Relaxed surfaces of AgAlTeS (Cc)

Miller indices refer to the conventional cell with roughly a = 8.6 Å, b = 8.6 Å, c = 6.9 Å, beta = 126.0°. A slab's termination, or an adsorbate's site, needn't be the most stable one. Unless it was free, the lattice is the bulk crystal's, which may come from another functional.

A (010) slab (6 Ag, 6 Al, 6 S and 6 Te atoms), relaxed in r2SCAN+rVV10:
24
Lattice="6.8477 0 0 -1.8848 6.9045 0 0 0 25.505" pbc="T T F"
Te 2.543 1.216 6.742
S 4.852 4.286 7.712
Ag -1.33 6.74 7.94
Al 2.882 3.296 8.125
Ag 3.093 0.485 9.347
S 1.398 4.519 9.287
Al -0.721 3.7 9.465
Te 5.825 1.118 9.762
Ag 2.478 3.45 11.349
Te 5.021 4.534 11.694
S 2.299 0.9 11.793
Al 0.122 0.236 11.919
Al 3.546 0.236 13.586
S 5.723 0.9 13.712
Te 1.598 4.534 13.811
Ag 5.902 3.45 14.156
Te 2.401 1.118 15.743
Al 2.703 3.7 16.04
Ag 6.517 0.485 16.158
S 4.822 4.519 16.219
Al -0.542 3.296 17.38
Ag 2.094 6.74 17.565
S 1.429 4.286 17.793
Te 5.967 1.216 18.763

A (110) slab (6 Ag, 6 Al, 6 S and 6 Te atoms), relaxed in r2SCAN+rVV10 with the first 10 atoms held:
24
Lattice="6.024 0 0 -2.8207 6.2397 0 0 0 29.7243" pbc="T T F"
Te 2.295 5.902 11.788
Ag 4.091 3.92 12.568
Te 2.093 2.053 13.22
Ag 0.86 6.217 14.184
S -0.749 4.341 14.798
Al 0.577 2.557 15.269
S 5.473 0.673 15.875
Al -2.148 5.082 16.436
Te 2.273 3.168 17.156
Ag 4.068 1.186 17.936
Te 1.669 4.62 7.493
Ag -2.329 6.071 8.261
Ag 3.453 3.264 9.088
S 2.229 0.931 9.497
Al 0.69 5.254 9.797
S -0.509 3.414 10.51
Al 0.706 1.566 11.077
Te -0.757 5.556 18.59
Ag 0.954 3.591 19.606
S -0.688 1.665 20.11
Al -2.225 6.059 20.698
Al 3.462 2.191 21.208
S 2.63 4.233 21.384
Te 2.259 0.445 22.573

A (11-1) slab (6 Ag, 6 Al, 6 S and 6 Te atoms), relaxed in r2SCAN+rVV10 with the first 8 atoms held:
24
Lattice="6.024 0 0 -2.8434 6.4117 0 0 0 29.0256" pbc="T T F"
Ag 3.681 5.159 12.424
S 2.292 0.543 12.766
Ag 0.888 2.55 13.463
S 2.072 4.647 14.331
Al 3.516 0.012 14.605
Te 4.914 2.075 15.383
Al 3.397 4.066 16.082
Te -0.93 5.98 16.602
S -0.282 3.942 7.368
Ag 3.832 2.711 8.041
Ag -1.697 5.624 8.53
S 2.018 1.601 9.14
Al 0.625 3.444 9.314
Te 2.084 5.506 10.115
Al 3.427 1.091 10.87
Te -0.895 2.994 11.407
Ag 0.481 1.747 17.665
S 2.286 3.54 17.992
Ag 0.678 5.347 18.784
S 4.771 1.147 19.401
Al 3.492 3.025 19.872
Al 0.631 0.79 20.511
Te -1.073 4.942 20.875
Te 1.866 2.545 21.817

A (20-1) slab (6 Ag, 6 Al, 6 S and 6 Te atoms), relaxed in r2SCAN+rVV10 with the first 8 atoms held:
24
Lattice="7.0139 0 0 -1.8206 6.7735 0 0 0 25.3548" pbc="T T F"
Al 5.6 2.253 11.447
Te -1.17 4.84 11.449
S 3.409 1.686 11.703
Ag 1.403 5.921 11.784
Te -0.096 1.507 13.573
Al 2.34 2.415 13.571
S 2.318 4.678 13.827
Ag 4.722 5.515 13.908
Te 3.038 1.626 6.682
S -1.206 5.23 7.521
Al 0.745 6.25 7.872
Ag 5.18 2.699 7.976
Ag 2.304 1.98 9.323
Al 4.725 5.944 9.349
Te 2.345 4.895 9.362
S -0.354 1.429 9.61
Te 3.47 1.282 15.603
Al 1.291 5.466 15.722
S -0.894 4.772 15.951
Ag 6.113 2.089 16.227
Al 4.788 6.004 17.274
Ag 1.811 2.341 17.469
Te 2.509 4.951 17.972
S -0.075 1.055 18.36
